Relaxed crystal structures

MoSeF7 (P-3m1), relaxed in r2SCAN+U+rVV10:
{"group": "P-3m1", "cell": {"a": 5.294, "c": 11.716}, "sites": [["Mo", "2c", 0, 0, 0.194], ["Se", "2d", "1/3", "2/3", 0.4934], ["F", "2d", "1/3", "2/3", 0.642], ["F", "6i", 0.1628, 0.8372, 0.2872], ["F", "6i", 0.1638, 0.8362, 0.8945]]}

MoSeF7 (P-1), relaxed in r2SCAN+U+rVV10:
{"group": "P-1", "cell": {"a": 5.661, "b": 5.149, "c": 9.829, "alpha": 76.86, "beta": 96.24, "gamma": 90.04}, "sites": [["Mo", "1a", 0, 0, 0], ["Mo", "1e", 0.5, 0.5, 0], ["Se", "2i", 0.1623, 0.3481, 0.2973], ["F", "2i", 0.1708, 0.3583, 0.94], ["F", "2i", 0.6791, 0.2056, -0.0631], ["F", "2i", -0.0163, 0.0467, 0.1998], ["F", "2i", 0.4718, 0.2766, 0.1976], ["F", "2i", 0.2724, 0.0734, 0.4154], ["F", "2i", 0.922, 0.363, 0.3888], ["F", "2i", 0.3283, 0.5523, 0.3841]]}

MoSeF7 (P21), relaxed in r2SCAN+U+rVV10:
{"group": "P2_1", "cell": {"a": 7.761, "b": 5.016, "c": 13.804, "beta": 88.86}, "sites": [["Mo", "2a", 0.0209, 0, 0.1055], ["Mo", "2a", 0.5191, 0.0108, 0.1033], ["Se", "2a", 0.2671, 0.3331, 0.3165], ["Se", "2a", 0.7308, 0.8056, 0.3103], ["F", "2a", 0.0756, 0.1931, -0.0232], ["F", "2a", 0.5661, -0.1564, -0.0306], ["F", "2a", 0.2713, -0.1416, 0.1027], ["F", "2a", 0.7712, 0.1468, 0.109], ["F", "2a", 0.1163, 0.3048, 0.1886], ["F", "2a", -0.038, -0.2098, 0.2302], ["F", "2a", 0.597, -0.3122, 0.182], ["F", "2a", 0.4836, 0.1771, 0.2388], ["F", "2a", 0.2183, 0.0028, 0.3215], ["F", "2a", 0.3881, 0.2968, 0.4189], ["F", "2a", 0.0846, 0.4059, 0.3843], ["F", "2a", 0.7641, 0.4717, 0.3141], ["F", "2a", 0.8493, -0.1493, 0.4134], ["F", "2a", 0.5408, -0.2371, 0.3776]]}

MoSeF7 (P1), relaxed in r2SCAN+U+rVV10:
{"group": "P1", "cell": {"a": 5.698, "b": 5.07, "c": 36.212, "alpha": 89.62, "beta": 89.56, "gamma": 90}, "sites": [["Mo", "1a", 0.207, 0.25, 0.0507], ["Mo", "1a", 0.7068, 0.7503, 0.0505], ["Mo", "1a", 0.5911, 0.7468, 0.1545], ["Mo", "1a", 0.0931, 0.2446, 0.155], ["Mo", "1a", 0.8175, 0.7549, 0.9466], ["Mo", "1a", 0.3176, 0.255, 0.9468], ["Mo", "1a", 0.4346, 0.257, 0.8431], ["Mo", "1a", 0.9322, 0.7589, 0.8424], ["Se", "1a", 0.6917, 0.2287, 0.2316], ["Se", "1a", 0.3263, 0.7857, 0.7642], ["Se", "1a", 0.2575, 0.5681, 0.3358], ["Se", "1a", 0.7575, 0.1011, 0.3717], ["Se", "1a", 0.2711, 0.7773, 0.4785], ["Se", "1a", 0.754, 0.2773, 0.5152], ["Se", "1a", 0.2727, 0.6032, 0.6227], ["Se", "1a", 0.7775, 0.0752, 0.6591], ["F", "1a", 0.2618, 0.0972, -0.0013], ["F", "1a", 0.3968, 0.5775, 0.0344], ["F", "1a", 0.8969, 0.4239, 0.0346], ["F", "1a", 0.0163, 0.9229, 0.0669], ["F", "1a", 0.5171, 0.0761, 0.0668], ["F", "1a", 0.1541, 0.4005, 0.1027], ["F", "1a", 0.6504, 0.5946, 0.1024], ["F", "1a", 0.7789, 0.0781, 0.1393], ["F", "1a", 0.2796, 0.917, 0.1386], ["F", "1a", 0.4084, 0.4116, 0.1709], ["F", "1a", 0.9, 0.5703, 0.1712], ["F", "1a", 0.537, 0.8776, 0.2069], ["F", "1a", 0.0281, 0.1058, 0.2068], ["F", "1a", 0.7721, 0.0095, 0.2644], ["F", "1a", 0.4261, 0.2838, 0.2528], ["F", "1a", 0.8277, 0.481, 0.2546], ["F", "1a", 0.7628, 0.9078, -0.0014], ["F", "1a", 0.6277, 0.4276, 0.9629], ["F", "1a", 0.1275, 0.5811, 0.9628], ["F", "1a", 1.0083, 0.0821, 0.9305], ["F", "1a", 0.5075, 0.9292, 0.9306], ["F", "1a", 0.8708, 0.6029, 0.8946], ["F", "1a", 0.3735, 0.412, 0.8949], ["F", "1a", 0.2452, 0.9269, 0.8584], ["F", "1a", 0.7451, 0.0854, 0.8591], ["F", "1a", 0.6182, 0.5904, 0.8262], ["F", "1a", 0.1269, 0.4347, 0.8258], ["F", "1a", 0.4935, 0.1174, 0.7913], ["F", "1a", 0.9961, 0.9011, 0.7907], ["F", "1a", 0.2498, 1.0305, 0.735], ["F", "1a", 0.5864, 0.7314, 0.7411], ["F", "1a", 0.1783, 0.5585, 0.738], ["F", "1a", 0.9683, 0.7331, 0.336], ["F", "1a", 0.5397, 0.4074, 0.326], ["F", "1a", 0.3202, 0.7636, 0.2988], ["F", "1a", 0.1281, 0.3224, 0.3113], ["F", "1a", 0.0313, 0.2606, 0.3848], ["F", "1a", 0.4673, -0.0646, 0.368], ["F", "1a", 0.6196, 0.3218, 0.3997], ["F", "1a", 0.8142, 0.8768, 0.4053], ["F", "1a", 0.9927, 0.9599, 0.4763], ["F", "1a", 0.5521, 0.6009, 0.4714], ["F", "1a", 0.3791, 1.0083, 0.4487], ["F", "1a", 0.161, 0.5788, 0.4452], ["F", "1a", 0.0322, 0.4594, 0.518], ["F", "1a", 0.4723, 0.1006, 0.5217], ["F", "1a", 0.6431, 0.5067, 0.5446], ["F", "1a", 0.8609, 1.0768, 0.5489], ["F", "1a", 0.9968, 0.7726, 0.6117], ["F", "1a", 0.5584, 0.429, 0.6242], ["F", "1a", 0.4047, 0.821, 0.5932], ["F", "1a", 0.1977, 0.3823, 0.5898], ["F", "1a", 0.0626, 0.2481, 0.661], ["F", "1a", 0.4977, -0.098, 0.6667], ["F", "1a", 0.6965, 0.2678, 0.6951], ["F", "1a", 0.9044, 0.8347, 0.6852]]}

MoSeF7 (P3m1), relaxed in r2SCAN+U+rVV10:
{"group": "P3m1", "cell": {"a": 7.805, "c": 7.955}, "sites": [["Mo", "3d", 0.1664, 0.8336, 0], ["Se", "1a", 0, 0, 0.4104], ["Se", "1b", "1/3", "2/3", 0.5929], ["Se", "1c", "2/3", "1/3", 0.1466], ["F", "3d", 0.1405, 0.8595, 0.25], ["F", "3d", 0.1938, 0.8062, 0.7509], ["F", "3d", 0.4392, 0.5608, 0.473], ["F", "3d", 0.4714, 0.5286, 0.0388], ["F", "3d", 0.7706, 0.2294, 0.2602], ["F", "3d", 0.8689, 0.1311, 0.9641], ["F", "3d", 0.8944, 0.1056, 0.5299]]}

MoSeF7 (P-1), relaxed in r2SCAN+U+rVV10:
{"group": "P-1", "cell": {"a": 5.595, "b": 4.767, "c": 10.576, "alpha": 92.65, "beta": 88.47, "gamma": 102.81}, "sites": [["Mo", "2i", 0.7375, 0.9505, 0.0745], ["Se", "2i", 0.7102, 0.4692, 0.347], ["F", "2i", 0.1002, 0.1684, 0.0918], ["F", "2i", 0.6178, 0.2556, 0.9729], ["F", "2i", 0.5871, 0.0667, 0.2442], ["F", "2i", 0.8402, 0.6335, 0.1727], ["F", "2i", 0.6468, 0.2969, 0.4906], ["F", "2i", -0.0228, 0.3582, 0.335], ["F", "2i", 0.8591, 0.7857, 0.4221]]}

MoSeF9 (P63), relaxed in r2SCAN+U+rVV10:
{"group": "P6_3", "cell": {"a": 5.205, "c": 13.49}, "sites": [["Mo", "2b", "1/3", "2/3", 0], ["Se", "2a", 0, 0, 0.1841], ["F", "6c", 0.613, 0.6346, 0.088], ["F", "6c", 0.6474, 0.964, 0.9316], ["F", "6c", 0.2803, 0.2686, 0.2522]]}

Mo4SeF16 (P-1), relaxed in r2SCAN+U+rVV10:
{"group": "P-1", "cell": {"a": 5.676, "b": 5.095, "c": 20.759, "alpha": 90.76, "beta": 90.11, "gamma": 90.01}, "sites": [["Mo", "2i", 0.1978, 0.255, 0.0907], ["Mo", "2i", 0.6976, 0.7552, 0.0906], ["Mo", "2i", 0.5876, 0.7661, 0.2721], ["Mo", "2i", 0.0899, 0.264, 0.2724], ["Se", "2i", 0.6992, 0.2554, 0.4074], ["F", "2i", 0.2494, 0.0955, 0], ["F", "2i", 0.3861, 0.5797, 0.0624], ["F", "2i", 0.8861, 0.4273, 0.0627], ["F", "2i", 0.0087, 0.9309, 0.119], ["F", "2i", 0.5094, 0.0828, 0.1188], ["F", "2i", 0.1479, 0.413, 0.1814], ["F", "2i", 0.6444, 0.6072, 0.1812], ["F", "2i", 0.7744, 0.094, 0.2452], ["F", "2i", 0.2753, 0.9352, 0.2439], ["F", "2i", 0.4058, 0.4344, 0.3007], ["F", "2i", 0.8976, 0.5901, 0.3012], ["F", "2i", 0.5354, 0.9054, 0.3632], ["F", "2i", 0.0287, 0.1301, 0.3626], ["F", "2i", 0.7827, 0.0339, 0.4624], ["F", "2i", 0.4418, 0.3189, 0.4482], ["F", "2i", 0.8503, 0.5012, 0.4468]]}

MoSeF7 (P21/c), relaxed in r2SCAN+U+rVV10:
{"group": "P2_1/c", "cell": {"a": 4.893, "b": 4.749, "c": 45.216, "beta": 91.46}, "sites": [["Mo", "4e", 0.2166, 0.0573, 0.1125], ["Mo", "4e", 0.2619, 0.0624, 0.2959], ["Se", "4e", 0.1585, 0.6869, 0], ["Se", "4e", 0.3919, 0.5329, 0.9595], ["F", "4e", 0.0407, 0.1643, 0.7038], ["F", "4e", 0.0666, 0.2126, 0.6402], ["F", "4e", 0.0763, 0.2172, 0.5829], ["F", "4e", 0.0902, 0.1627, 0.8881], ["F", "4e", 0.0993, 0.2171, 0.7673], ["F", "4e", 0.115, 0.2141, 0.8244], ["F", "4e", 0.1523, 0.2238, 0.9541], ["F", "4e", 0.3657, 0.6755, 0.585], ["F", "4e", 0.3751, 0.6582, 0.6418], ["F", "4e", 0.4024, 0.1354, 0.0294], ["F", "4e", 0.4091, 0.6614, 0.7675], ["F", "4e", 0.4244, 0.6579, 0.8245], ["F", "4e", 0.4356, 0.7108, 0.7044], ["F", "4e", 0.4747, 0.7217, 0.8878]]}

MoF6 (Pnma), no spin, relaxed in r2SCAN+U+rVV10:
{"group": "Pnma", "cell": {"a": 9.178, "b": 8.399, "c": 4.868}, "sites": [["Mo", "4c", 0.127, 0.25, 0.0845], ["F", "4c", 0.0097, 0.25, 0.7807], ["F", "4c", 0.2437, 0.25, 0.3901], ["F", "8d", 0.0126, 0.0963, 0.2414], ["F", "8d", 0.2411, 0.0959, 0.9295]]}
